Relaxed surfaces of Cd7S6Cl2 (P-4m2)

Miller indices refer to the conventional cell with roughly a = 4.1 Å, c = 22.7 Å. A slab's termination, or an adsorbate's site, needn't be the most stable one. Unless it was free, the lattice is the bulk crystal's, which may come from another functional.

A (001) slab (7 Cd, 2 Cl and 6 S atoms), relaxed in r2SCAN+rVV10:
15
Lattice="4.1392 0 0 0 4.1392 0 0 0 34.6659" pbc="T T F"
Cl 0 2.07 7.165
Cd 2.07 2.07 8.576
S 2.07 0 10.023
Cd 0 0 11.484
S 0 2.07 12.947
Cd 2.07 2.07 14.409
S 2.07 0 15.871
Cd 0 0 17.333
S 0 2.07 18.795
Cd 2.07 2.07 20.257
S 2.07 0 21.719
Cd 0 0 23.182
S 0 2.07 24.643
Cd 2.07 2.07 26.09
Cl 2.07 0 27.501

A (001) slab (14 Cd, 4 Cl and 12 S atoms), relaxed in r2SCAN+rVV10 with the first 16 atoms held:
30
Lattice="4.1392 0 0 0 4.1392 0 0 0 56.9739" pbc="T T F"
Cd 0 0 17.333
S 0 2.07 18.794
Cd 2.07 2.07 20.256
S 2.07 0 21.717
Cd 0 0 23.179
S 0 2.07 24.638
Cd 2.07 2.07 26.082
Cl 2.07 0 27.476
Cl 0 2.07 29.498
Cd 2.07 2.07 30.892
S 2.07 0 32.335
Cd 0 0 33.795
S 0 2.07 35.257
Cd 2.07 2.07 36.718
S 2.07 0 38.179
Cd 0 0 39.641
Cl 0 2.07 7.165
Cd 2.07 2.07 8.576
S 2.07 0 10.023
Cd 0 0 11.484
S 0 2.07 12.947
Cd 2.07 2.07 14.409
S 2.07 0 15.871
S 0 2.07 41.103
Cd 2.07 2.07 42.565
S 2.07 0 44.027
Cd 0 0 45.49
S 0 2.07 46.951
Cd 2.07 2.07 48.398
Cl 2.07 0 49.809
